Relaxed structures from a DFT study of Fe on Al's site at the threading screw (c-type) dislocation in AlN (P63mc)

They can include metastable forms and reference structures, such as a clean host or a free molecule. Learned potentials proposed many of the starting structures, and made any amorphous part.

The defect in the dipole's cell (Al335FeN336, charge -1, net moment 2 μB), relaxed in r2SCAN:
672
Lattice="17.0646 -18.8737 2.4891 20.2065 18.8737 -2.4891 0 0 9.9566" pbc="T T T"
N 26.644 11.681 -1.417
N 17.375 11.682 -1.332
N 15.833 14.355 -1.324
N 20.458 11.695 -1.206
N 23.553 11.692 -1.235
N 18.909 14.41 -1.105
N 22.007 14.404 -1.052
Al 14.234 9.893 -1.019
Al 26.672 9.876 -0.873
Al 15.803 7.226 -0.82
Al 17.351 9.893 -0.765
Al 15.792 12.563 -0.83
N 20.456 17.113 -0.805
Al 25.123 7.182 -0.744
Al 20.453 9.891 -0.653
Al 23.563 9.886 -0.689
Al 25.118 12.577 -0.676
Al 17.351 4.507 -0.55
Al 18.902 7.195 -0.643
Al 22.012 7.19 -0.618
Al 18.895 12.592 -0.626
Al 22.006 12.585 -0.575
Al 20.458 4.499 -0.46
Al 23.578 4.492 -0.515
Al 17.331 15.291 -0.528
Al 20.448 15.282 -0.396
Al 18.908 1.811 -0.223
Al 22.024 1.808 -0.214
N 31.182 1.884 -0.06
N 4.911 4.508 -0.109
Al 23.529 -0.878 0.129
Al 1.792 0.887 0.082
Al 4.892 0.884 0.087
Al 35.942 0.885 0.12
N 7.978 4.614 0.098
Al 14.122 -0.92 0.205
Al 32.731 0.918 0.227
N 9.332 2.075 0.174
N 32.827 4.522 0.191
Al 26.576 -0.899 0.312
Al 7.936 0.93 0.251
N 9.596 7.204 0.406
Al 15.771 -3.578 0.499
Al 25.099 -3.584 0.542
Al 6.45 3.597 0.481
N 11.154 9.885 0.55
N 11.068 -4.5 0.602
N 11.158 4.503 0.592
N 29.807 -4.519 0.672
Al 11.062 1.502 0.674
N 29.702 4.498 0.668
Al 12.668 -3.527 0.827
Fe 29.719 -1.429 0.783
Al 7.977 6.35 0.81
N 12.71 7.202 0.765
Al 26.612 -6.332 0.902
Al 31.306 3.524 0.875
Al 9.446 3.773 0.885
N 28.187 7.19 0.877
N 14.261 9.895 0.883
Al 28.124 -3.723 0.959
N 12.872 1.962 1.044
N 26.634 9.876 1.026
N 7.978 -4.487 1.057
N 26.63 4.473 1.126
N 14.282 4.554 1.102
N 15.819 7.21 1.081
N 17.364 9.901 1.135
N 15.812 12.597 1.066
Al 11.132 -6.286 1.179
N 31.572 -1.866 1.163
N 9.56 -1.739 1.223
Al 11.118 6.305 1.171
N 25.088 7.182 1.153
N 20.453 9.896 1.248
N 23.545 9.894 1.211
N 25.092 12.595 1.227
Al 9.573 -8.994 1.317
Al 29.747 -6.294 1.275
N 4.901 -4.476 1.345
N 28.197 1.707 1.328
N 17.348 4.475 1.35
Al 29.778 6.271 1.271
N 18.903 7.184 1.257
N 21.997 7.185 1.284
Al 12.674 9 1.322
N 18.907 12.61 1.274
N 22 12.603 1.325
N 20.445 4.474 1.442
N 23.546 4.475 1.388
N 17.352 15.32 1.365
Al 9.564 -3.62 1.513
N 6.428 -1.775 1.527
Al 28.222 8.975 1.465
Al 14.225 11.691 1.474
N 20.451 15.307 1.502
Al 8.016 -6.303 1.552
Al 31.309 -3.616 1.635
N 34.426 -1.729 1.613
N 15.771 1.75 1.586
N 25.068 1.77 1.576
Al 28.216 3.585 1.587
Al 12.705 3.683 1.563
Al 14.237 6.347 1.58
Al 26.668 6.283 1.638
Al 15.788 9.009 1.624
N 3.35 -1.768 1.665
N 18.882 1.77 1.678
N 21.988 1.771 1.689
Al 25.108 8.977 1.719
Al 26.652 11.649 1.665
Al 17.338 11.694 1.746
Al 15.764 14.391 1.727
Al 17.337 6.299 1.818
Al 18.894 8.992 1.802
Al 22.002 8.989 1.836
Al 23.554 11.682 1.842
Al 6.466 -3.61 1.915
Al 15.775 3.609 1.921
Al 20.447 6.294 1.917
Al 23.558 6.291 1.865
Al 20.444 11.69 1.87
N 17.305 -0.928 1.999
N 20.427 -0.922 1.992
N 23.537 -0.928 2.034
N 1.794 0.929 1.983
N 4.898 0.932 1.993
N 35.944 0.942 2.017
Al 25.114 3.603 1.968
Al 18.877 14.392 1.968
Al 21.997 14.381 2.024
Al 3.355 -3.599 2.073
N 14.097 -0.974 2.125
N 7.942 0.942 2.116
N 32.74 1.01 2.149
Al 18.888 3.603 2.082
Al 22 3.601 2.096
Al 7.88 -0.885 2.225
N 26.611 -0.939 2.192
Al 10.67 -0.719 2.202
Al 29.329 0.513 2.173
Al 14.138 0.948 2.193
N 18.865 -14.374 2.326
N 18.873 -3.609 2.267
N 21.987 -3.61 2.289
Al 4.89 -0.91 2.334
Al 32.818 -0.896 2.258
Al 17.32 0.912 2.343
Al 26.537 0.891 2.28
Al 20.435 17.074 2.269
N 15.741 -14.371 2.411
N 20.429 -6.293 2.446
N 15.754 -3.616 2.395
N 25.1 -3.62 2.446
Al 1.796 -0.906 2.37
Al 35.959 -0.899 2.364
Al 20.436 0.912 2.378
Al 23.536 0.912 2.374
N 10.969 0.997 2.432
N 6.47 3.622 2.387
N 17.313 -11.685 2.51
N 20.424 -11.678 2.485
N 18.873 -8.987 2.522
N 17.319 -6.296 2.496
N 23.543 -6.301 2.547
N 23.52 -11.648 2.608
N 15.766 -8.998 2.631
N 21.979 -8.977 2.558
N 14.199 -11.671 2.685
N 25.096 -9 2.742
N 14.208 -6.336 2.693
N 12.639 -3.679 2.732
Al 15.745 -1.766 2.734
Al 18.874 -1.778 2.673
Al 21.986 -1.779 2.695
N 29.753 -1.182 2.714
Al 3.346 1.784 2.67
N 9.551 3.697 2.744
N 8.023 6.326 2.711
N 26.642 -6.34 2.8
N 28.177 -3.735 2.826
Al 25.083 -1.781 2.827
Al 6.43 1.786 2.774
Al 34.378 1.783 2.762
N 31.274 3.683 2.78
Al 17.309 -15.294 2.865
Al 20.415 -15.294 2.851
N 12.641 -8.989 2.883
Al 20.432 -4.474 2.922
Al 14.198 -15.296 3.02
Al 18.872 -12.596 3.03
N 11.073 -11.676 2.988
Al 17.331 -4.476 2.972
Al 23.535 -4.479 3.013
Al 9.491 1.851 3.048
Al 4.903 4.486 2.967
Al 15.769 -12.597 3.126
Al 21.967 -12.586 3.081
Al 17.332 -9.898 3.143
Al 20.426 -9.886 3.11
Al 18.882 -7.182 3.075
Al 21.977 -7.174 3.106
N 11.084 -6.3 3.081
N 11.159 6.279 3.072
Al 23.512 -9.871 3.229
N 9.533 -8.988 3.216
Al 15.791 -7.203 3.195
N 29.78 -6.297 3.177
Al 14.244 -4.536 3.179
Al 28.152 -1.904 3.163
Al 7.974 4.524 3.229
Al 32.879 4.528 3.235
N 29.734 6.305 3.172
N 12.71 8.974 3.223
Al 14.229 -9.89 3.322
Al 25.068 -7.201 3.289
Al 26.6 -4.534 3.301
Al 12.728 -1.956 3.319
Al 31.328 1.939 3.326
Al 12.668 -12.586 3.367
N 9.423 -3.724 3.382
N 28.191 8.99 3.365
N 14.265 11.677 3.372
Al 26.632 -9.877 3.48
Al 12.679 -7.202 3.477
N 7.956 -6.33 3.452
N 31.31 -3.564 3.528
N 12.673 3.526 3.461
N 28.08 3.715 3.452
N 14.251 6.275 3.474
N 26.612 6.322 3.54
Al 9.565 7.195 3.477
N 15.81 8.98 3.522
Al 11.121 -9.899 3.619
Al 28.186 -7.189 3.592
N 25.083 8.992 3.62
Al 11.124 9.893 3.63
N 17.366 11.686 3.643
N 26.635 11.67 3.567
N 15.831 14.39 3.613
Al 11.101 -4.513 3.668
Al 11.074 4.5 3.69
Al 29.747 4.511 3.737
N 17.35 6.272 3.717
N 18.906 8.98 3.701
N 21.997 8.986 3.738
N 23.549 11.699 3.743
Al 9.566 -7.21 3.837
Al 29.712 -4.508 3.772
N 6.427 -3.576 3.825
N 10.963 -1.374 3.8
N 29.6 1.281 3.78
N 15.789 3.566 3.812
N 20.446 6.276 3.817
N 23.535 6.28 3.767
N 20.456 11.694 3.771
N 25.072 3.58 3.877
Al 12.664 7.195 3.854
Al 28.217 7.198 3.948
N 18.908 14.402 3.872
N 22.008 14.406 3.926
N 3.339 -3.571 3.973
N 18.888 3.576 3.98
N 21.983 3.576 3.996
Al 14.227 9.892 3.961
N 7.902 -0.869 4.072
N 14.131 0.868 4.108
N 26.529 0.871 4.126
Al 26.663 9.874 4.109
Al 15.786 12.587 4.131
Al 7.965 -4.596 4.172
Al 9.286 -2.055 4.207
Al 31.074 -1.745 4.194
N 4.879 -0.876 4.234
N 32.795 -0.836 4.154
N 17.312 0.879 4.236
Al 27.954 2.016 4.221
Al 14.201 4.493 4.156
Al 26.622 4.575 4.245
Al 15.779 7.197 4.158
Al 25.097 7.211 4.236
Al 17.339 9.89 4.21
N 20.465 17.109 4.17
N 1.792 -0.876 4.269
N 35.953 -0.868 4.258
N 20.427 0.883 4.277
N 23.515 0.882 4.273
Al 12.472 1.773 4.27
Al 18.888 7.192 4.333
Al 20.446 9.891 4.325
Al 23.554 9.895 4.289
Al 25.116 12.581 4.303
Al 4.898 -4.503 4.423
Al 17.318 4.498 4.425
Al 21.997 7.195 4.362
Al 18.893 12.587 4.351
Al 22.004 12.588 4.403
Al 20.437 4.5 4.518
Al 23.545 4.502 4.466
Al 17.337 15.273 4.454
N 15.809 -1.821 4.63
N 18.895 -1.808 4.572
N 22.004 -1.809 4.595
Al 34.346 -1.79 4.648
N 3.378 1.811 4.571
Al 15.714 1.806 4.606
Al 20.451 15.279 4.58
Al 3.341 -1.806 4.749
Al 6.428 -1.809 4.664
N 25.125 -1.815 4.725
N 6.515 1.809 4.676
Al 18.867 1.81 4.748
Al 25.073 1.811 4.715
N 34.449 1.839 4.655
N 17.31 -15.255 4.765
N 20.423 -15.26 4.752
N 20.444 -4.496 4.823
Al 21.981 1.811 4.772
N 14.191 -15.241 4.916
N 18.876 -12.575 4.93
N 17.334 -4.504 4.872
N 23.563 -4.502 4.917
N 9.697 1.857 4.905
N 4.937 4.499 4.87
N 15.761 -12.569 5.026
N 21.984 -12.57 4.982
N 17.329 -9.893 5.043
N 20.435 -9.882 5.011
N 18.886 -7.192 4.976
N 21.995 -7.186 5.007
N 28.255 -1.889 5.019
N 23.54 -9.877 5.128
N 15.79 -7.224 5.094
N 14.269 -4.611 5.076
Al 17.352 -0.88 5.071
Al 20.448 -0.881 5.069
Al 23.556 -0.879 5.114
Al 1.814 0.887 5.06
Al 4.93 0.882 5.077
Al 35.987 0.891 5.087
N 8.056 4.515 5.12
N 32.905 4.616 5.13
Al 17.302 -17.087 5.168
N 14.21 -9.875 5.221
N 25.104 -7.209 5.187
N 26.668 -4.537 5.193
N 12.915 -2.071 5.152
Al 14.309 -0.925 5.231
Al 26.723 -0.924 5.248
Al 8.125 0.924 5.181
Al 32.942 0.928 5.244
N 31.538 2.074 5.158
N 12.648 -12.536 5.259
Al 18.894 -3.575 5.346
Al 18.869 -14.393 5.404
N 26.667 -9.89 5.38
N 12.65 -7.203 5.379
Al 21.998 -3.576 5.367
N 9.611 7.194 5.375
Al 15.764 -14.392 5.49
N 11.091 -9.885 5.519
N 28.233 -7.205 5.491
Al 20.438 -6.274 5.525
Al 15.796 -3.593 5.461
Al 25.103 -3.579 5.535
Al 6.476 3.581 5.476
N 11.158 9.883 5.53
Al 17.33 -11.696 5.588
Al 20.424 -11.686 5.563
Al 18.884 -8.984 5.599
Al 21.977 -8.973 5.639
Al 17.343 -6.284 5.57
Al 23.54 -6.276 5.628
N 11.09 -4.5 5.567
N 11.18 4.501 5.583
N 29.73 4.516 5.633
Al 23.512 -11.67 5.696
Al 15.795 -9.002 5.711
N 9.538 -7.199 5.737
N 29.8 -4.509 5.666
Al 11.184 -1.497 5.652
Al 29.837 1.431 5.651
Al 14.231 -11.677 5.757
Al 25.08 -8.987 5.821
Al 14.269 -6.347 5.786
Al 9.579 3.529 5.806
Al 8.018 6.295 5.782
N 12.707 7.191 5.751
N 28.188 7.209 5.849
Al 26.637 -6.297 5.875
Al 12.801 -3.769 5.862
Al 28.19 -3.547 5.889
Al 31.432 3.755 5.902
N 14.262 9.885 5.86
Al 12.678 -8.995 5.961
N 9.375 -1.959 6.019
N 28.038 1.943 6.039
N 14.27 4.488 6.039
N 26.645 9.9 6.009
N 15.843 12.556 6.032
Al 11.122 -11.682 6.072
Al 11.13 -6.302 6.145
N 7.966 -4.55 6.077
N 26.62 4.544 6.148
N 15.812 7.191 6.054
N 25.085 7.207 6.137
N 17.369 9.881 6.109
N 31.311 -1.731 6.194
N 12.688 1.741 6.205
Al 11.116 6.287 6.161
Al 29.779 6.296 6.243
N 18.905 7.18 6.234
N 20.456 9.894 6.227
N 23.547 9.904 6.19
N 25.104 12.608 6.203
Al 9.574 -8.994 6.293
Al 29.738 -6.278 6.266
N 4.9 -4.469 6.324
N 17.348 4.478 6.328
N 21.999 7.186 6.263
Al 12.676 8.992 6.301
N 18.918 12.6 6.253
N 22.008 12.605 6.303
N 20.45 4.475 6.42
N 23.547 4.475 6.366
Al 28.229 8.992 6.444
Al 14.237 11.682 6.444
N 17.384 15.305 6.361
Al 9.543 -3.679 6.538
Al 31.305 -3.591 6.542
N 34.445 -1.77 6.549
N 15.82 1.778 6.51
Al 12.683 3.623 6.495
Al 14.232 6.304 6.534
N 20.47 15.306 6.479
Al 8.01 -6.341 6.554
N 6.476 -1.746 6.56
N 18.9 1.773 6.65
N 25.12 1.754 6.611
Al 28.204 3.649 6.591
Al 26.665 6.33 6.64
Al 15.788 8.995 6.597
Al 26.676 11.684 6.644
N 3.365 -1.764 6.65
N 22.005 1.771 6.673
Al 25.112 8.999 6.702
Al 17.356 11.667 6.724
Al 15.832 14.311 6.729
Al 17.338 6.299 6.795
Al 23.561 6.294 6.843
Al 18.9 8.985 6.78
Al 22.007 8.991 6.815
Al 20.455 11.687 6.849
Al 23.565 11.691 6.82
Al 6.472 -3.604 6.895
Al 15.782 3.613 6.898
Al 25.123 3.605 6.95
Al 20.451 6.293 6.895
N 17.348 -0.927 6.977
N 20.45 -0.921 6.971
N 23.563 -0.927 7.01
N 1.82 0.928 6.961
N 4.942 0.933 6.972
N 35.989 0.937 6.991
Al 18.906 14.382 6.952
Al 22.014 14.382 7.003
N 17.33 -17.056 7.067
Al 3.358 -3.597 7.055
N 14.303 -0.938 7.096
N 32.947 0.948 7.108
N 8.149 0.978 7.101
Al 18.894 3.604 7.056
Al 22.008 3.601 7.079
N 18.888 -3.609 7.248
N 26.743 -0.957 7.163
Al 8.108 -0.944 7.168
Al 32.953 -0.89 7.218
Al 30.157 -0.777 7.193
Al 11.578 0.721 7.184
Al 14.369 0.889 7.207
Al 26.767 0.951 7.225
Al 20.464 17.074 7.249
N 18.881 -14.373 7.305
N 22 -3.61 7.268
Al 1.809 -0.906 7.348
Al 4.926 -0.908 7.316
Al 35.976 -0.905 7.334
Al 17.359 0.914 7.318
N 15.768 -14.359 7.39
N 20.438 -6.295 7.425
N 15.777 -3.618 7.367
N 25.117 -3.614 7.433
N 11.276 -0.996 7.412
Al 20.455 0.913 7.356
Al 23.574 0.912 7.352
N 29.94 0.954 7.413
N 6.492 3.619 7.371
N 17.325 -11.68 7.488
N 20.437 -11.681 7.464
N 18.881 -8.988 7.5
N 21.99 -8.985 7.539
N 17.329 -6.299 7.472
N 23.552 -6.299 7.528
N 23.546 -11.677 7.592
N 15.776 -8.988 7.611
Al 3.372 1.783 7.645
N 14.222 -11.641 7.658
N 25.103 -9.004 7.719
N 14.225 -6.322 7.686
N 12.696 -3.694 7.721
Al 18.9 -1.778 7.655
Al 22.006 -1.778 7.671
Al 6.502 1.769 7.71
N 9.608 3.681 7.711
N 8.036 6.336 7.673
Al 17.327 -15.291 7.844
Al 20.433 -15.295 7.829
N 26.657 -6.342 7.767
N 28.22 -3.694 7.786
Al 15.816 -1.782 7.755
Al 25.128 -1.759 7.768
Al 34.446 1.783 7.779
N 31.338 3.693 7.757
N 12.647 -8.978 7.862
Al 17.344 -4.482 7.948
Al 20.443 -4.476 7.901
Al 4.915 4.479 7.948
Al 14.228 -15.278 7.987
Al 18.881 -12.595 8.008
N 11.088 -11.659 7.975
N 11.089 -6.275 8.046
Al 23.547 -4.474 7.996
Al 12.756 -1.849 8.027
Al 31.388 1.834 8.041
Al 15.781 -12.586 8.102
Al 21.98 -12.595 8.063
Al 17.338 -9.894 8.123
Al 20.432 -9.888 8.089
Al 18.889 -7.183 8.054
Al 21.985 -7.178 8.085
N 11.163 6.3 8.063
N 29.739 6.273 8.143
Al 23.526 -9.887 8.205
N 9.538 -8.967 8.194
Al 15.802 -7.197 8.182
N 29.785 -6.296 8.165
Al 14.273 -4.52 8.207
Al 26.629 -4.536 8.244
Al 8.002 4.538 8.158
N 12.714 8.985 8.2
Al 14.239 -9.871 8.302
Al 25.079 -7.202 8.261
Al 9.519 1.959 8.297
Al 32.907 4.514 8.255
N 28.197 8.976 8.344
N 14.275 11.672 8.344
Al 12.706 -12.532 8.354
N 7.997 -6.271 8.449
N 31.452 -3.691 8.429
N 9.575 -3.523 8.436
Al 28.128 -1.96 8.363
N 12.825 3.726 8.365
N 14.292 6.33 8.435
Al 26.637 -9.886 8.457
Al 12.683 -7.19 8.451
N 28.227 3.492 8.497
N 26.653 6.266 8.535
Al 9.566 7.199 8.46
N 15.824 8.996 8.498
Al 11.125 -9.881 8.6
Al 28.193 -7.189 8.575
Al 11.146 4.514 8.649
N 25.097 8.978 8.6
Al 11.124 9.888 8.607
Al 11.173 -4.495 8.665
Al 29.779 -4.486 8.731
Al 29.816 4.473 8.729
N 17.365 6.28 8.698
N 23.551 6.272 8.742
N 18.914 8.98 8.681
N 22.004 8.983 8.716
Al 9.584 -7.189 8.828
N 6.459 -3.561 8.786
N 29.866 -1.416 8.8
N 11.285 1.375 8.781
N 15.821 3.579 8.808
N 25.105 3.567 8.84
N 20.458 6.275 8.796
Al 12.681 7.209 8.82
Al 28.236 7.18 8.937
N 3.36 -3.57 8.953
N 18.911 3.576 8.956
N 22.007 3.575 8.977
Al 8.046 -4.487 9.131
N 8.116 -0.865 9.083
N 32.948 -0.858 9.072
N 14.347 0.871 9.054
N 26.76 0.879 9.144
Al 9.776 -1.768 9.243
N 1.817 -0.876 9.246
N 4.934 -0.874 9.209
N 35.993 -0.869 9.232
N 17.371 0.88 9.217
N 23.576 0.88 9.245
Al 12.962 2.057 9.188
Al 26.707 4.467 9.197
Al 14.283 4.598 9.155
Al 31.53 -2.007 9.288
N 20.46 0.883 9.255
Al 4.929 -4.491 9.399
Al 28.445 1.724 9.353
N 3.348 1.812 9.544
Al 6.533 -1.801 9.58
N 18.87 -1.806 9.556
N 21.983 -1.808 9.57
N 6.437 1.825 9.605
Al 15.82 1.812 9.646
Al 25.181 1.803 9.628
N 17.324 -15.256 9.745
N 20.437 -15.26 9.729
Al 3.377 -1.803 9.719
N 15.733 -1.806 9.657
N 25.07 -1.813 9.665
Al 34.427 -1.791 9.669
N 34.36 1.811 9.682
N 20.433 -4.494 9.802
N 14.213 -15.248 9.892
N 18.878 -12.573 9.909
N 17.311 -4.495 9.851
N 23.551 -4.503 9.896
N 12.552 -1.855 9.884
N 15.765 -12.565 10.003
N 21.988 -12.575 9.962
N 17.323 -9.883 10.023
N 20.432 -9.882 9.99
N 18.876 -7.187 9.955
N 21.988 -7.187 9.984
Al 20.432 -0.881 10.048
Al 17.327 -17.089 10.15
N 23.536 -9.881 10.102
N 15.765 -7.194 10.079
N 26.629 -4.602 10.141
N 14.191 -4.513 10.098
Al 17.317 -0.877 10.06
N 14.208 -9.87 10.201
N 25.09 -7.226 10.16
N 27.938 -2.047 10.186
N 12.664 -12.546 10.253
N 12.636 -7.194 10.349
Al 18.88 -3.574 10.324
Al 21.988 -3.575 10.345
Al 18.878 -14.393 10.382
N 26.665 -9.889 10.358
Al 15.776 -14.388 10.465
Al 20.426 -11.687 10.541
N 11.09 -9.887 10.498
N 28.226 -7.21 10.476
Al 20.431 -6.273 10.503
Al 17.33 -11.69 10.566
Al 18.88 -8.981 10.578
Al 21.975 -8.974 10.614
Al 17.331 -6.276 10.553
Al 23.533 -6.279 10.602
Al 14.237 -11.673 10.744
Al 23.516 -11.672 10.665
Al 15.786 -8.985 10.691
N 9.541 -7.193 10.725
Al 25.073 -8.997 10.798
Al 14.229 -6.294 10.758
Al 12.675 -8.987 10.939
Al 11.123 -11.69 11.046
N 17.297 -17.06 12.051
